Relaxed structures: Pm-3m SrTiO3(100) on P63/mmc WSe2(0001)

3 cells of SrTiO3(100) on 5 of WSe2(0001), with [011] along [1-100]; the film is strained by +3.6% and −0.4% in the plane and −0.7% along its normal. The learned potential PET-MAD placed the film on the substrate, for up to three pairs of terminations. DFT then relaxed up to 6 Å on each side of the interface, with the rest of the substrate held and the rest of the film rigid, and the same atoms of each slab alone.

The interface (45 O, 40 Se, 15 Sr, 15 Ti and 20 W atoms), relaxed in r2SCAN+rVV10:
135
Lattice="0 5.7146 0 -8.2483 -2.8573 0 0 0 57.6" pbc="T T F"
Se -6.592 -1.912 7.066
Se -8.242 0.946 7.066
Se -4.942 0.946 7.066
Se -1.643 0.946 7.066
Se -3.293 3.803 7.066
W -8.245 -0.959 8.73
W -4.945 -0.959 8.73
W -6.595 1.898 8.73
W -3.296 1.898 8.73
W -1.646 4.755 8.73
Se -6.595 -1.912 10.39
Se -8.245 0.945 10.39
Se -4.945 0.945 10.39
Se -1.646 0.945 10.39
Se -3.296 3.802 10.39
Se -4.949 -0.952 13.706
Se -6.599 1.905 13.706
Se -3.299 1.905 13.706
Se 0 1.905 13.706
Se -1.65 4.762 13.706
W -6.599 -1.905 15.373
W -4.949 0.952 15.373
W -1.65 0.952 15.373
W -3.299 3.81 15.373
W 0 3.81 15.373
Se -4.949 -0.952 17.039
Se -6.599 1.905 17.039
Se -3.299 1.905 17.039
Se 0 1.905 17.039
Se -1.65 4.762 17.039
Se -6.599 -1.905 20.248
Se -4.949 0.952 20.248
Se -1.65 0.952 20.248
Se -3.299 3.81 20.248
Se 0 3.81 20.248
W -4.949 -0.952 21.914
W -6.599 1.905 21.914
W -3.299 1.905 21.914
W 0 1.905 21.914
W -1.65 4.762 21.914
Se -6.599 -1.905 23.58
Se -4.949 0.952 23.58
Se -1.65 0.952 23.58
Se -3.299 3.81 23.58
Se 0 3.81 23.58
Se -4.967 -0.948 26.86
Se -6.618 1.904 26.858
Se -3.318 1.911 26.862
Se -0.017 1.904 26.858
Se -1.668 4.765 26.86
W -6.615 -1.906 28.526
W -4.969 0.956 28.527
W -1.668 0.955 28.526
W -3.318 3.819 28.527
W -0.019 3.808 28.525
Se -4.973 -0.949 30.196
Se -6.625 1.907 30.192
Se -3.318 1.908 30.192
Se -0.012 1.906 30.19
Se -1.661 4.764 30.195
O -3.247 0.402 33.138
O -5.995 3.307 33.137
O -0.498 3.325 33.137
Sr -5.998 0.563 33.349
Sr -3.248 3.45 33.343
Sr -0.498 0.552 33.35
Ti -3.247 0.566 35.016
Ti -5.996 3.422 35.016
Ti -0.499 3.421 35.016
O -7.369 -0.952 35.062
O -4.632 -0.948 35.077
O -7.376 1.907 35.07
O -4.614 1.908 35.056
O -1.88 1.907 35.051
O -1.866 4.765 35.081
O -3.247 0.474 37.008
O -5.996 3.322 37.01
O -0.498 3.319 37.01
Sr -5.997 0.522 37.054
Sr -0.497 0.521 37.054
Sr -3.247 3.38 37.054
O -7.372 -0.941 38.926
O -4.622 -0.941 38.926
Ti -3.247 0.488 38.926
O -7.372 1.916 38.926
O -4.622 1.916 38.926
O -1.873 1.916 38.926
Ti -5.997 3.345 38.926
Ti -0.498 3.345 38.926
O -1.873 4.774 38.926
Sr -5.997 0.488 40.864
O -3.247 0.488 40.864
Sr -0.498 0.488 40.864
O -5.997 3.345 40.864
Sr -3.247 3.345 40.864
O -0.498 3.345 40.864
O -7.372 -0.941 42.802
O -4.622 -0.941 42.802
Ti -3.247 0.488 42.802
O -7.372 1.916 42.802
O -4.622 1.916 42.802
O -1.873 1.916 42.802
Ti -5.997 3.345 42.802
Ti -0.498 3.345 42.802
O -1.873 4.774 42.802
Sr -5.997 0.488 44.74
O -3.247 0.488 44.74
Sr -0.498 0.488 44.74
O -5.997 3.345 44.74
Sr -3.247 3.345 44.74
O -0.498 3.345 44.74
Ti -3.341 0.49 46.647
Ti -6.09 3.347 46.647
Ti -0.591 3.347 46.647
O -7.333 -0.958 46.663
O -4.581 -0.931 46.663
O -7.33 1.926 46.663
O -4.583 1.9 46.663
O -1.832 1.926 46.663
O -1.834 4.757 46.663
O -3.202 0.485 48.598
O -5.952 3.342 48.598
O -0.453 3.342 48.598
Sr -6.057 0.498 48.711
Sr -0.558 0.498 48.711
Sr -3.308 3.355 48.711
Ti -3.355 0.493 50.425
Ti -6.104 3.35 50.425
Ti -0.605 3.35 50.425
O -7.302 -0.969 50.506
O -4.552 -0.913 50.508
O -7.301 1.944 50.508
O -4.553 1.888 50.506
O -1.802 1.944 50.508
O -1.804 4.745 50.506

The strained slab of Pm-3m SrTiO3(100) alone (45 O, 15 Sr and 15 Ti atoms), relaxed in r2SCAN+rVV10:
75
Lattice="0 5.7146 0 -8.2483 -2.8573 0 0 0 30.72" pbc="T T F"
O -3.249 0.433 6.668
O -5.999 3.29 6.668
O -0.5 3.29 6.668
Sr -5.999 0.566 6.899
Sr -0.499 0.566 6.899
Sr -3.249 3.423 6.899
O -7.367 -0.953 8.6
O -4.632 -0.953 8.6
Ti -3.249 0.556 8.552
O -7.381 1.905 8.6
O -4.617 1.905 8.601
O -1.883 1.905 8.6
Ti -5.998 3.414 8.552
Ti -0.499 3.414 8.552
O -1.868 4.762 8.601
O -3.249 0.461 10.541
O -5.998 3.318 10.541
O -0.5 3.318 10.541
Sr -5.998 0.513 10.597
Sr -0.499 0.513 10.597
Sr -3.249 3.37 10.597
O -7.373 -0.949 12.464
O -4.623 -0.949 12.464
Ti -3.249 0.48 12.464
O -7.373 1.909 12.464
O -4.623 1.909 12.464
O -1.874 1.909 12.464
Ti -5.998 3.337 12.464
Ti -0.499 3.337 12.464
O -1.874 4.766 12.464
Sr -5.998 0.48 14.402
O -3.249 0.48 14.402
Sr -0.499 0.48 14.402
O -5.998 3.337 14.402
Sr -3.249 3.337 14.402
O -0.499 3.337 14.402
O -7.373 -0.949 16.34
O -4.623 -0.949 16.34
Ti -3.249 0.48 16.34
O -7.373 1.909 16.34
O -4.623 1.909 16.34
O -1.874 1.909 16.34
Ti -5.998 3.337 16.34
Ti -0.499 3.337 16.34
O -1.874 4.766 16.34
Sr -5.998 0.48 18.277
O -3.249 0.48 18.277
Sr -0.499 0.48 18.277
O -5.998 3.337 18.277
Sr -3.249 3.337 18.277
O -0.499 3.337 18.277
O -7.334 -0.965 20.201
O -4.582 -0.939 20.201
Ti -3.342 0.482 20.185
O -7.332 1.919 20.201
O -4.585 1.892 20.201
O -1.833 1.919 20.201
Ti -6.092 3.339 20.185
Ti -0.593 3.339 20.185
O -1.835 4.749 20.201
O -3.204 0.477 22.136
O -5.953 3.334 22.136
O -0.454 3.334 22.136
Sr -6.058 0.49 22.248
Sr -0.56 0.49 22.248
Sr -3.309 3.348 22.248
O -7.304 -0.977 24.044
O -4.553 -0.921 24.046
Ti -3.356 0.485 23.962
O -7.303 1.936 24.046
O -4.554 1.88 24.044
O -1.804 1.936 24.046
Ti -6.106 3.342 23.962
Ti -0.607 3.342 23.962
O -1.805 4.738 24.044

The interface (45 O, 40 Se, 15 Sr, 15 Ti and 20 W atoms), relaxed in r2SCAN+rVV10:
135
Lattice="0 5.7146 0 -8.2483 -2.8573 0 0 0 57.6" pbc="T T F"
Se -6.592 -1.912 7.156
Se -8.242 0.946 7.156
Se -4.942 0.946 7.156
Se -1.643 0.946 7.156
Se -3.293 3.803 7.156
W -8.245 -0.959 8.819
W -4.945 -0.959 8.819
W -6.595 1.898 8.819
W -3.296 1.898 8.819
W -1.646 4.755 8.819
Se -6.595 -1.912 10.48
Se -8.245 0.945 10.48
Se -4.945 0.945 10.48
Se -1.646 0.945 10.48
Se -3.296 3.802 10.48
Se -4.949 -0.952 13.796
Se -6.599 1.905 13.796
Se -3.299 1.905 13.796
Se 0 1.905 13.796
Se -1.65 4.762 13.796
W -6.599 -1.905 15.462
W -4.949 0.952 15.462
W -1.65 0.952 15.462
W -3.299 3.81 15.462
W 0 3.81 15.462
Se -4.949 -0.952 17.128
Se -6.599 1.905 17.128
Se -3.299 1.905 17.128
Se 0 1.905 17.128
Se -1.65 4.762 17.128
Se -6.599 -1.905 20.337
Se -4.949 0.952 20.337
Se -1.65 0.952 20.337
Se -3.299 3.81 20.337
Se 0 3.81 20.337
W -4.949 -0.952 22.004
W -6.599 1.905 22.004
W -3.299 1.905 22.004
W 0 1.905 22.004
W -1.65 4.762 22.004
Se -6.599 -1.905 23.67
Se -4.949 0.952 23.67
Se -1.65 0.952 23.67
Se -3.299 3.81 23.67
Se 0 3.81 23.67
Se -6.594 0.001 26.91
Se -3.298 0.012 26.944
Se -0.004 0.001 26.912
Se -4.942 2.858 26.933
Se -1.655 2.859 26.936
W -8.234 -0.954 28.578
W -4.96 -0.947 28.59
W -6.609 1.903 28.577
W -3.299 1.913 28.613
W -1.638 4.768 28.593
Se -6.596 0.006 30.254
Se -3.302 -0.004 30.253
Se 0.001 0.007 30.252
Se -4.977 2.866 30.251
Se -1.619 2.864 30.252
O -7.513 -1.403 33.086
O -4.734 -1.416 33.119
O -4.76 1.43 33.136
O -1.985 1.428 33.137
O -7.48 1.452 33.089
O -2.012 4.296 33.123
Ti -3.372 -0.201 33.169
Ti -6.111 2.659 33.173
Ti -0.636 2.658 33.17
Sr -6.125 -0.147 34.902
Sr -0.622 -0.148 34.904
Sr -3.373 2.706 34.919
O -3.373 -0.005 35.016
O -6.135 2.863 35.002
O -0.61 2.861 35.003
O -7.497 -1.438 36.948
O -4.746 -1.443 36.945
Ti -3.374 -0.177 36.948
O -7.495 1.42 36.947
O -4.751 1.42 36.941
O -1.993 1.419 36.942
O -1.998 4.272 36.945
Ti -6.124 2.684 36.956
Ti -0.623 2.684 36.955
Sr -6.122 -0.056 38.871
O -3.373 -0.056 38.871
Sr -0.624 -0.056 38.871
O -6.122 2.802 38.871
Sr -3.373 2.802 38.871
O -0.624 2.802 38.871
O -7.497 -1.484 40.808
O -4.748 -1.484 40.808
Ti -3.373 -0.056 40.808
O -7.497 1.373 40.808
O -4.748 1.373 40.808
O -1.998 1.373 40.808
Ti -6.122 2.802 40.808
Ti -0.624 2.802 40.808
O -1.998 4.23 40.808
Sr -6.122 -0.056 42.746
O -3.373 -0.056 42.746
Sr -0.624 -0.056 42.746
O -6.122 2.802 42.746
Sr -3.373 2.802 42.746
O -0.624 2.802 42.746
O -7.497 -1.484 44.684
O -4.748 -1.484 44.684
Ti -3.373 -0.056 44.684
O -7.497 1.373 44.684
O -4.748 1.373 44.684
O -1.998 1.373 44.684
Ti -6.122 2.802 44.684
Ti -0.624 2.802 44.684
O -1.998 4.23 44.684
O -3.376 -0.06 46.601
Sr -6.115 -0.049 46.552
Sr -0.616 -0.049 46.552
O -6.126 2.797 46.601
Sr -3.366 2.808 46.552
O -0.627 2.797 46.601
O -7.495 -1.482 48.552
O -4.748 -1.488 48.552
Ti -3.355 -0.038 48.601
O -7.498 1.369 48.552
O -4.745 1.376 48.552
O -1.999 1.369 48.552
Ti -6.104 2.819 48.601
Ti -0.606 2.819 48.601
O -1.996 4.233 48.552
Sr -6.106 -0.038 50.244
Sr -0.607 -0.038 50.244
Sr -3.357 2.819 50.244
O -3.38 -0.066 50.479
O -6.13 2.791 50.479
O -0.631 2.792 50.479

The strained slab of Pm-3m SrTiO3(100) alone (45 O, 15 Sr and 15 Ti atoms), relaxed in r2SCAN+rVV10:
75
Lattice="0 5.7146 0 -8.2483 -2.8573 0 0 0 30.72" pbc="T T F"
O -7.486 -1.563 6.673
O -4.762 -1.563 6.673
Ti -3.374 0.08 6.749
O -7.511 1.294 6.673
O -4.736 1.294 6.673
O -2.013 1.294 6.673
Ti -6.124 2.937 6.749
Ti -0.625 2.937 6.749
O -1.987 4.151 6.673
Sr -6.124 0.032 8.465
Sr -0.625 0.032 8.465
Sr -3.375 2.89 8.465
O -3.374 -0.109 8.577
O -6.124 2.749 8.577
O -0.625 2.749 8.577
O -7.498 -1.532 10.518
O -4.751 -1.531 10.518
Ti -3.375 0.064 10.528
O -7.501 1.326 10.518
O -4.748 1.326 10.518
O -2.002 1.327 10.518
Ti -6.124 2.922 10.528
Ti -0.625 2.922 10.528
O -1.999 4.183 10.518
Sr -6.124 -0.056 12.443
O -3.375 -0.057 12.443
Sr -0.625 -0.057 12.443
O -6.124 2.801 12.443
Sr -3.375 2.801 12.443
O -0.625 2.801 12.443
O -7.499 -1.485 14.381
O -4.749 -1.485 14.381
Ti -3.375 -0.057 14.381
O -7.499 1.372 14.381
O -4.749 1.372 14.381
O -2 1.372 14.381
Ti -6.124 2.801 14.381
Ti -0.625 2.801 14.381
O -2 4.229 14.381
Sr -6.124 -0.056 16.319
O -3.375 -0.057 16.319
Sr -0.625 -0.057 16.319
O -6.124 2.801 16.319
Sr -3.375 2.801 16.319
O -0.625 2.801 16.319
O -7.499 -1.485 18.256
O -4.749 -1.485 18.256
Ti -3.375 -0.057 18.256
O -7.499 1.372 18.256
O -4.749 1.372 18.256
O -2 1.372 18.256
Ti -6.124 2.801 18.256
Ti -0.625 2.801 18.256
O -2 4.229 18.256
Sr -6.117 -0.05 20.124
Sr -0.618 -0.05 20.124
Sr -3.367 2.808 20.124
O -3.378 -0.061 20.173
O -6.128 2.796 20.173
O -0.629 2.796 20.173
O -7.496 -1.483 22.124
O -4.75 -1.489 22.125
O -7.499 1.368 22.125
O -4.747 1.375 22.124
O -2.001 1.368 22.125
O -1.998 4.232 22.124
Ti -3.357 -0.039 22.173
Ti -6.106 2.818 22.173
Ti -0.607 2.818 22.173
Sr -6.108 -0.039 23.817
Sr -0.609 -0.039 23.817
Sr -3.359 2.818 23.817
O -3.382 -0.067 24.052
O -6.131 2.791 24.052
O -0.633 2.791 24.052
